Relaxed surfaces of TiRu2Ga2 (I4/mmm)

Miller indices refer to the conventional cell with roughly a = 3.1 Å, c = 14.3 Å. A slab's termination, or an adsorbate's site, needn't be the most stable one. Unless it was free, the lattice is the bulk crystal's, which may come from another functional.

A (001) slab (4 Ga, 4 Ru and 2 Ti atoms), relaxed in RPBE:
10
Lattice="3.1808 0 0 0 3.1808 0 0 0 27.7389" pbc="T T F"
Ga 0 0 7.357
Ru 1.59 1.59 8.683
Ti 0 0 10.227
Ru 1.59 1.59 11.762
Ga 0 0 13.104
Ga 1.59 1.59 14.635
Ru 0 0 15.977
Ti 1.59 1.59 17.512
Ru 0 0 19.056
Ga 1.59 1.59 20.382

A (001) slab with H added as an adsorbate (16 Ga, 1 H, 16 Ru and 8 Ti atoms), relaxed in RPBE with the first 20 atoms held:
41
Lattice="6.3616 0 0 0 6.3616 0 0 0 27.7389" pbc="T T F"
Ga 0 0 6.107
Ga 3.181 0 6.107
Ga 0 3.181 6.107
Ga 3.181 3.181 6.107
Ru 1.59 1.59 7.433
Ru 4.771 1.59 7.433
Ru 1.59 4.771 7.433
Ru 4.771 4.771 7.433
Ti 0 0 8.977
Ti 3.181 0 8.977
Ti 0 3.181 8.977
Ti 3.181 3.181 8.977
Ru 1.59 1.59 10.512
Ru 4.771 1.59 10.512
Ru 1.59 4.771 10.512
Ru 4.771 4.771 10.512
Ga 0 0 11.854
Ga 3.181 0 11.854
Ga 0 3.181 11.854
Ga 3.181 3.181 11.854
Ga 1.59 1.59 13.394
Ga 4.771 1.59 13.379
Ga 1.59 4.771 13.379
Ga 4.771 4.771 13.379
Ru 0 0 14.712
Ru 3.181 0 14.712
Ru 0 3.181 14.712
Ru 3.181 3.181 14.712
Ti 1.59 1.59 16.317
Ti 4.771 1.59 16.253
Ti 1.59 4.771 16.253
Ti 4.771 4.771 16.251
Ru 0.01 0.01 17.785
Ru 3.17 0.01 17.785
Ru 0.01 3.17 17.785
Ru 3.17 3.17 17.785
Ga 4.771 1.59 19.102
Ga 1.59 4.771 19.102
Ga 4.771 4.771 19.094
Ga 1.59 1.59 19.372
H 1.59 1.59 20.948

A (001) slab with H added as an adsorbate (16 Ga, 1 H, 16 Ru and 8 Ti atoms), relaxed in RPBE with the first 20 atoms held:
41
Lattice="6.3616 0 0 0 6.3616 0 0 0 27.7389" pbc="T T F"
Ga 0 0 6.107
Ga 3.181 0 6.107
Ga 0 3.181 6.107
Ga 3.181 3.181 6.107
Ru 1.59 1.59 7.433
Ru 4.771 1.59 7.433
Ru 1.59 4.771 7.433
Ru 4.771 4.771 7.433
Ti 0 0 8.977
Ti 3.181 0 8.977
Ti 0 3.181 8.977
Ti 3.181 3.181 8.977
Ru 1.59 1.59 10.512
Ru 4.771 1.59 10.512
Ru 1.59 4.771 10.512
Ru 4.771 4.771 10.512
Ga 0 0 11.854
Ga 3.181 0 11.854
Ga 0 3.181 11.854
Ga 3.181 3.181 11.854
Ga 1.591 1.591 13.384
Ga 4.771 1.591 13.384
Ga 1.591 4.771 13.384
Ga 4.771 4.771 13.384
Ru 3.181 0 14.736
Ru 0 3.181 14.736
Ru 3.181 3.181 14.722
Ru 0 0 14.757
Ti 1.587 1.587 16.261
Ti 4.775 1.587 16.261
Ti 1.587 4.775 16.261
Ti 4.775 4.775 16.261
Ru 3.181 3.181 17.718
Ru 3.181 0 17.828
Ru 0 3.181 17.828
Ru 0 0 17.963
Ga 1.662 1.662 19.135
Ga 4.7 1.662 19.135
Ga 1.662 4.7 19.135
Ga 4.7 4.7 19.135
H 0 0 19.62

A (001) slab with CO added as an adsorbate (1 C, 16 Ga, 1 O, 16 Ru and 8 Ti atoms), relaxed in RPBE with the first 20 atoms held:
42
Lattice="6.3616 0 0 0 6.3616 0 0 0 27.7389" pbc="T T F"
Ga 0 0 6.107
Ga 3.181 0 6.107
Ga 0 3.181 6.107
Ga 3.181 3.181 6.107
Ru 1.59 1.59 7.433
Ru 4.771 1.59 7.433
Ru 1.59 4.771 7.433
Ru 4.771 4.771 7.433
Ti 0 0 8.977
Ti 3.181 0 8.977
Ti 0 3.181 8.977
Ti 3.181 3.181 8.977
Ru 1.59 1.59 10.512
Ru 4.771 1.59 10.512
Ru 1.59 4.771 10.512
Ru 4.771 4.771 10.512
Ga 0 0 11.854
Ga 3.181 0 11.854
Ga 0 3.181 11.854
Ga 3.181 3.181 11.854
Ga 1.602 1.602 13.388
Ga 4.76 1.602 13.388
Ga 1.602 4.76 13.388
Ga 4.76 4.76 13.388
Ru 0 0 14.735
Ru 3.181 0 14.713
Ru 0 3.181 14.713
Ru 3.181 3.181 14.786
Ti 1.549 1.549 16.272
Ti 4.813 1.549 16.272
Ti 1.549 4.813 16.272
Ti 4.813 4.813 16.272
Ru 3.181 0 17.75
Ru 0 3.181 17.75
Ru 3.181 3.181 17.773
Ru 0 0 19.208
Ga 1.714 1.714 19.157
Ga 4.648 1.714 19.157
Ga 1.714 4.648 19.157
Ga 4.648 4.648 19.157
C 0 0 21.066
O 0 0 22.236

A (001) slab with CO added as an adsorbate (1 C, 16 Ga, 1 O, 16 Ru and 8 Ti atoms), relaxed in RPBE with the first 20 atoms held:
42
Lattice="6.3616 0 0 0 6.3616 0 0 0 27.7389" pbc="T T F"
Ga 0 0 6.107
Ga 3.181 0 6.107
Ga 0 3.181 6.107
Ga 3.181 3.181 6.107
Ru 1.59 1.59 7.433
Ru 4.771 1.59 7.433
Ru 1.59 4.771 7.433
Ru 4.771 4.771 7.433
Ti 0 0 8.977
Ti 3.181 0 8.977
Ti 0 3.181 8.977
Ti 3.181 3.181 8.977
Ru 1.59 1.59 10.512
Ru 4.771 1.59 10.512
Ru 1.59 4.771 10.512
Ru 4.771 4.771 10.512
Ga 0 0 11.854
Ga 3.181 0 11.854
Ga 0 3.181 11.854
Ga 3.181 3.181 11.854
Ga 1.59 1.591 13.387
Ga 4.771 1.591 13.383
Ga 1.59 4.771 13.383
Ga 4.771 4.771 13.383
Ru 0 0 14.727
Ru 3.181 0 14.727
Ru 0 3.181 14.727
Ru 3.181 3.181 14.727
Ti 1.59 1.591 16.275
Ti 4.771 1.591 16.258
Ti 1.59 4.772 16.258
Ti 4.771 4.772 16.262
Ru 0.008 0.009 17.802
Ru 3.173 0.009 17.802
Ru 0.008 3.173 17.803
Ru 3.173 3.173 17.803
Ga 4.771 1.591 19.121
Ga 1.59 4.773 19.121
Ga 4.771 4.772 19.122
Ga 1.59 1.593 19.179
C 1.59 1.586 21.265
O 1.59 1.583 22.418

A (001) slab with CO added as an adsorbate (1 C, 16 Ga, 1 O, 16 Ru and 8 Ti atoms), relaxed in RPBE with the first 20 atoms held:
42
Lattice="6.3616 0 0 0 6.3616 0 0 0 27.7389" pbc="T T F"
Ga 0 0 6.107
Ga 3.181 0 6.107
Ga 0 3.181 6.107
Ga 3.181 3.181 6.107
Ru 1.59 1.59 7.433
Ru 4.771 1.59 7.433
Ru 1.59 4.771 7.433
Ru 4.771 4.771 7.433
Ti 0 0 8.977
Ti 3.181 0 8.977
Ti 0 3.181 8.977
Ti 3.181 3.181 8.977
Ru 1.59 1.59 10.512
Ru 4.771 1.59 10.512
Ru 1.59 4.771 10.512
Ru 4.771 4.771 10.512
Ga 0 0 11.854
Ga 3.181 0 11.854
Ga 0 3.181 11.854
Ga 3.181 3.181 11.854
Ga 1.59 1.59 13.384
Ga 4.771 1.59 13.384
Ga 1.59 4.771 13.384
Ga 4.771 4.771 13.384
Ru 0 0 14.726
Ru 3.181 0 14.727
Ru 0 3.181 14.727
Ru 3.181 3.181 14.727
Ti 1.591 1.59 16.265
Ti 4.771 1.591 16.265
Ti 1.59 4.771 16.264
Ti 4.771 4.771 16.265
Ru 0 0 17.803
Ru 3.18 0 17.804
Ru 0 3.18 17.805
Ru 3.18 3.181 17.806
Ga 1.59 1.589 19.138
Ga 4.771 1.589 19.137
Ga 1.59 4.773 19.137
Ga 4.772 4.772 19.137
C 1.423 1.921 23.298
O 1.623 2.821 23.969

A (001) slab (16 Ga, 16 Ru and 8 Ti atoms), relaxed in RPBE with the first 20 atoms held:
40
Lattice="6.3616 0 0 0 6.3616 0 0 0 27.7389" pbc="T T F"
Ga 0 0 6.107
Ga 3.181 0 6.107
Ga 0 3.181 6.107
Ga 3.181 3.181 6.107
Ru 1.59 1.59 7.433
Ru 4.771 1.59 7.433
Ru 1.59 4.771 7.433
Ru 4.771 4.771 7.433
Ti 0 0 8.977
Ti 3.181 0 8.977
Ti 0 3.181 8.977
Ti 3.181 3.181 8.977
Ru 1.59 1.59 10.512
Ru 4.771 1.59 10.512
Ru 1.59 4.771 10.512
Ru 4.771 4.771 10.512
Ga 0 0 11.854
Ga 3.181 0 11.854
Ga 0 3.181 11.854
Ga 3.181 3.181 11.854
Ga 1.59 1.59 13.385
Ga 4.771 1.59 13.385
Ga 1.59 4.771 13.385
Ga 4.771 4.771 13.385
Ru 0 0 14.728
Ru 3.181 0 14.728
Ru 0 3.181 14.728
Ru 3.181 3.181 14.728
Ti 1.591 1.591 16.265
Ti 4.771 1.591 16.265
Ti 1.591 4.771 16.265
Ti 4.771 4.771 16.265
Ru 0 0 17.805
Ru 3.181 0 17.806
Ru 0 3.181 17.806
Ru 3.181 3.181 17.805
Ga 1.59 1.59 19.138
Ga 4.771 1.59 19.138
Ga 1.59 4.771 19.138
Ga 4.771 4.771 19.138
